Relaxed surfaces of Ti2V3N5 (C2/m)

Miller indices refer to the conventional cell with roughly a = 9.4 Å, b = 4.2 Å, c = 6.6 Å, beta = 135.0°. A slab's termination, or an adsorbate's site, needn't be the most stable one. Unless it was free, the lattice is the bulk crystal's, which may come from another functional.

A (40-3) slab (50 N, 20 Ti and 30 V atoms), relaxed in r2SCAN with the first 20 atoms held:
100
Lattice="8.4711 0 0 -2.2703 10.4475 0 0 0 23.1358" pbc="T T F"
V 2.07 4.237 11.542
V 6.306 4.237 11.542
N -0.04 8.344 11.541
N 4.196 8.344 11.541
Ti 2.075 8.402 11.523
Ti 6.31 8.402 11.523
N 0.133 0.013 11.575
N 4.369 0.013 11.575
V 0.051 2.101 11.568
N 2.169 2.101 11.568
V 4.287 2.101 11.568
N 6.404 2.101 11.568
N -0.031 4.19 11.561
N 4.205 4.19 11.561
Ti -0.007 6.248 11.613
Ti 4.228 6.248 11.613
N 2.107 6.306 11.595
N 6.343 6.306 11.595
V -0.003 10.413 11.594
V 4.233 10.413 11.594
N -0.035 4.197 7.345
N 4.2 4.197 7.345
N -2.238 10.429 7.312
N 1.998 10.429 7.312
N 2.123 2.064 7.375
N 6.358 2.064 7.375
N 2.061 6.273 7.359
N 6.297 6.273 7.359
N -0.091 8.346 7.358
N 4.145 8.346 7.358
Ti 2.149 0.042 7.492
Ti 6.384 0.042 7.492
V 0.009 2.076 7.515
V 4.244 2.076 7.515
V 2.051 4.192 7.457
V 6.287 4.192 7.457
V -0.07 6.237 7.515
V 4.166 6.237 7.515
Ti 2.027 8.302 7.514
Ti 6.263 8.302 7.514
Ti -0.008 4.199 9.443
Ti 4.228 4.199 9.443
N -0.142 10.444 9.445
N 4.094 10.444 9.445
V -0.011 0.056 9.452
V 4.224 0.056 9.452
N 0.023 2.127 9.513
Ti 2.147 2.106 9.516
N 4.259 2.127 9.513
Ti 6.382 2.106 9.516
N 2.121 4.187 9.457
N 6.356 4.187 9.457
N 0.057 6.259 9.497
V 2.193 6.257 9.541
N 4.293 6.259 9.497
V 6.429 6.257 9.541
V -0.091 8.293 9.458
V 4.145 8.293 9.458
N 2.041 8.373 9.452
N 6.277 8.373 9.452
N 0.079 2.076 13.623
Ti 2.191 2.096 13.62
N 4.314 2.076 13.623
Ti 6.426 2.096 13.62
V -0.126 8.393 13.594
N 2.01 8.391 13.639
V 4.11 8.393 13.594
N 6.246 8.391 13.639
Ti 0.11 0.003 13.693
N 2.217 0.016 13.679
Ti 4.346 0.003 13.693
N 6.453 0.016 13.679
V 0.113 4.147 13.684
V 4.349 4.147 13.684
N 2.209 4.206 13.691
N 6.445 4.206 13.691
N 0.026 6.277 13.684
N 4.262 6.277 13.684
V 2.158 6.357 13.678
V 6.394 6.357 13.678
V 0.093 2.126 15.621
V 4.329 2.126 15.621
Ti 2.189 4.161 15.644
Ti 6.425 4.161 15.644
Ti 0.04 6.348 15.622
Ti 4.276 6.348 15.622
V 2.137 8.413 15.621
V 6.373 8.413 15.621
V 2.287 0.01 15.679
V 6.522 0.01 15.679
N 0.138 0.005 15.79
N 4.373 0.005 15.79
N 2.215 2.139 15.761
N 6.45 2.139 15.761
N 0.07 4.221 15.824
N 4.305 4.221 15.824
N 2.158 6.304 15.778
N 6.394 6.304 15.778
N 0.006 8.377 15.776
N 4.242 8.377 15.776

A (010) slab (50 N, 20 Ti and 30 V atoms), relaxed in r2SCAN with the first 20 atoms held:
100
Lattice="6.604 0 0 -0.0289 13.2066 0 0 0 23.3034" pbc="T T F"
V 5.255 2.619 11.585
N 1.894 5.917 11.6
V 5.24 9.222 11.585
N 1.88 12.521 11.6
N 4.543 0.62 11.703
Ti 2.607 1.32 11.65
N 0.596 1.914 11.651
N 3.219 3.269 11.652
V 1.183 3.919 11.719
N 5.842 4.623 11.652
Ti 3.83 5.217 11.653
V 6.513 6.57 11.652
N 4.529 7.224 11.703
Ti 2.592 7.923 11.65
N 0.581 8.518 11.651
N 3.204 9.872 11.652
V 1.168 10.522 11.719
N 5.827 11.226 11.652
Ti 3.816 11.821 11.653
V 6.499 13.174 11.652
N 1.965 5.946 7.324
N 1.95 12.549 7.324
N 4.588 0.642 7.435
N 0.628 1.952 7.428
N 3.263 3.288 7.378
N 5.897 4.654 7.411
N 4.573 7.246 7.435
N 0.614 8.555 7.428
N 3.249 9.892 7.378
N 5.882 11.257 7.411
V 0.035 6.537 7.547
V 0.02 13.14 7.547
Ti 2.646 1.338 7.551
V 5.278 2.685 7.59
V 1.26 3.971 7.57
Ti 3.9 5.273 7.552
Ti 2.631 7.942 7.551
V 5.264 9.288 7.59
V 1.246 10.575 7.57
Ti 3.885 11.876 7.552
N 2.607 1.322 9.53
Ti 0.59 1.928 9.538
N 5.231 2.603 9.521
V 3.234 3.282 9.517
Ti 5.934 4.627 9.533
N 3.893 5.237 9.537
V 1.925 5.968 9.456
N 6.539 6.584 9.545
N 2.592 7.926 9.53
Ti 0.575 8.531 9.538
N 5.216 9.206 9.521
V 3.22 9.885 9.517
Ti 5.919 11.23 9.533
N 3.878 11.84 9.537
V 1.91 12.571 9.456
N 6.524 13.187 9.545
V 4.572 0.588 9.615
N 1.259 3.949 9.584
V 4.557 7.192 9.615
N 1.245 10.552 9.584
N 5.178 2.589 13.72
V 1.866 5.949 13.688
N 5.164 9.192 13.72
V 1.851 12.552 13.688
V 4.513 0.57 13.847
N 2.545 1.3 13.767
Ti 0.504 1.91 13.77
V 3.203 3.255 13.787
N 1.207 3.934 13.782
Ti 5.847 4.609 13.766
N 3.831 5.215 13.773
N 6.488 6.557 13.758
V 4.498 7.173 13.847
N 2.53 7.904 13.767
Ti 0.489 8.514 13.77
V 3.189 9.859 13.787
N 1.192 10.538 13.782
Ti 5.833 11.213 13.766
N 3.816 11.818 13.773
N 6.474 13.161 13.758
V 5.177 2.566 15.734
V 1.159 3.853 15.714
V 5.162 9.169 15.734
V 1.145 10.456 15.714
V 6.403 0.001 15.757
Ti 2.538 1.265 15.751
Ti 3.792 5.199 15.753
V 6.388 6.604 15.757
Ti 2.523 7.868 15.751
Ti 3.777 11.802 15.753
N 0.54 1.883 15.892
N 3.174 3.249 15.925
N 5.809 4.586 15.875
N 1.849 5.895 15.868
N 0.526 8.487 15.892
N 3.159 9.852 15.925
N 5.795 11.189 15.875
N 1.835 12.498 15.868
N 4.473 0.592 15.979
N 4.458 7.195 15.979

A (201) slab (50 N, 20 Ti and 30 V atoms), relaxed in r2SCAN with the first 20 atoms held:
100
Lattice="8.4711 0 0 2.2538 10.4331 0 0 0 23.1509" pbc="T T F"
Ti 2.142 2.042 11.544
Ti 6.378 2.042 11.544
V 4.222 4.148 11.529
V 8.457 4.148 11.529
N 2.226 8.373 11.55
N 6.462 8.373 11.55
V 0 0 11.575
N 2.118 0 11.575
V 4.236 0 11.575
N 6.353 0 11.575
N 4.263 2.06 11.601
N 8.499 2.06 11.601
N 2.121 4.167 11.577
N 6.356 4.167 11.577
V 2.267 6.286 11.622
N 4.369 6.267 11.574
V 6.503 6.286 11.622
N 8.604 6.267 11.574
Ti 4.347 8.391 11.607
Ti 8.583 8.391 11.607
N 2.054 0.015 7.331
N 6.289 0.015 7.331
N 4.231 6.262 7.344
N 8.467 6.262 7.344
N 4.193 2.096 7.352
N 8.429 2.096 7.352
N 2.106 4.163 7.378
N 6.342 4.163 7.378
N 2.172 8.372 7.379
N 6.407 8.372 7.379
Ti 4.164 0.041 7.504
Ti 8.399 0.041 7.504
Ti 4.238 4.18 7.494
Ti 8.474 4.18 7.494
V 2.082 6.283 7.501
V 6.317 6.283 7.501
V 4.298 8.342 7.533
V 8.534 8.342 7.533
V 2.055 2.085 7.563
V 6.291 2.085 7.563
V 4.267 10.431 9.441
V 8.503 10.431 9.441
N 4.15 0.012 9.456
N 8.386 0.012 9.456
N 2.179 2.091 9.493
V 4.312 2.119 9.508
N 6.414 2.091 9.493
V 8.548 2.119 9.508
Ti 2.136 4.227 9.519
N 4.254 4.212 9.454
Ti 6.371 4.227 9.519
N 8.489 4.212 9.454
N 2.19 6.271 9.504
V 4.308 6.3 9.466
N 6.425 6.271 9.504
V 8.543 6.3 9.466
Ti 2.194 8.311 9.465
Ti 6.43 8.311 9.465
N 4.312 8.352 9.51
N 8.548 8.352 9.51
N 2.177 2.081 13.641
N 6.412 2.081 13.641
N 4.3 4.162 13.647
N 8.535 4.162 13.647
Ti 4.354 6.206 13.632
Ti 8.589 6.206 13.632
V 2.177 8.315 13.643
V 6.413 8.315 13.643
V 2.222 0.002 13.71
V 6.458 0.002 13.71
Ti 4.295 2.122 13.686
Ti 8.531 2.122 13.686
V 2.181 4.133 13.685
V 6.417 4.133 13.685
N 2.235 6.222 13.697
N 6.471 6.222 13.697
N 4.311 8.342 13.658
N 8.546 8.342 13.658
N 2.339 10.421 13.695
N 6.574 10.421 13.695
V 2.191 2.091 15.618
V 6.427 2.091 15.618
V 4.434 8.348 15.588
V 8.67 8.348 15.588
Ti 2.325 10.392 15.647
Ti 6.561 10.392 15.647
V 4.408 4.15 15.65
V 8.643 4.15 15.65
Ti 2.251 6.253 15.657
Ti 6.487 6.253 15.657
N 4.318 2.062 15.771
N 8.553 2.062 15.771
N 2.258 4.171 15.807
N 6.494 4.171 15.807
N 4.383 6.27 15.773
N 8.618 6.27 15.773
N 2.296 8.337 15.799
N 6.532 8.337 15.799
N 4.436 10.418 15.82
N 8.671 10.418 15.82

A (100) slab (40 N, 16 Ti and 24 V atoms), relaxed in r2SCAN with the first 32 atoms held:
80
Lattice="7.8173 0 0 -3.283 7.1553 0 0 0 27.2435" pbc="T T F"
N 3.896 2.513 11.295
N -1.654 6.09 11.295
Ti 2.765 0.726 11.355
Ti 5.032 4.303 11.355
V 0 0 11.971
N 1.134 1.789 11.971
V 2.267 3.578 11.971
N 3.401 5.366 11.971
N 6.189 1.065 12.647
Ti -0.498 2.852 12.587
N 0.638 4.642 12.647
Ti 1.769 6.43 12.587
V 4.474 2.102 13.239
V -1.076 5.68 13.239
N 3.347 0.329 13.291
N 5.614 3.907 13.291
V 1.74 1.521 14.004
N 2.867 3.295 13.953
V 4.007 5.099 14.004
N -2.683 6.872 13.953
N 0.026 2.559 14.597
N 2.293 6.137 14.597
Ti 6.712 0.772 14.657
Ti 1.162 4.349 14.657
V 3.947 0.046 15.272
N 5.081 1.835 15.272
V -1.603 3.624 15.272
N -0.47 5.413 15.272
N 2.318 1.111 15.948
Ti 3.449 2.898 15.888
N 4.585 4.689 15.948
Ti -2.101 6.476 15.888
N 2.691 3.271 7.389
N -2.859 6.849 7.389
V 1.486 1.511 7.567
V 3.753 5.089 7.567
N -0.076 2.525 7.974
N 2.191 6.102 7.974
Ti 6.684 0.677 8.17
Ti 1.134 4.255 8.17
N 5.041 1.74 8.682
N -0.509 5.318 8.682
V -1.545 3.482 8.839
V 0.722 7.059 8.839
Ti 3.453 2.778 9.157
Ti -2.098 6.356 9.157
N 2.28 1.01 9.293
N 4.547 4.588 9.293
N 7.218 0.3 9.99
V 0.572 2.042 9.978
N 1.668 3.878 9.99
V 2.839 5.62 9.978
V 5.578 1.46 10.721
N -1.06 3.211 10.669
V 0.027 5.038 10.721
N 1.207 6.788 10.669
V 0.637 2.163 16.523
V 2.904 5.741 16.523
N 7.274 0.413 16.575
N 1.724 3.991 16.575
V 5.642 1.582 17.265
N -1.004 3.324 17.253
V 0.092 5.159 17.265
N 1.263 6.901 17.253
N 3.934 2.613 17.951
N -1.616 6.191 17.951
Ti 2.762 0.846 18.086
Ti 5.029 4.423 18.086
V -0.058 0.142 18.405
V 2.209 3.72 18.405
N 1.173 1.883 18.562
N 3.441 5.461 18.562
Ti -0.47 2.947 19.074
Ti 1.797 6.524 19.074
N 6.29 1.099 19.27
N 0.74 4.677 19.27
V 4.729 2.112 19.677
V -0.822 5.69 19.677
N 3.523 0.353 19.854
N 5.79 3.93 19.854
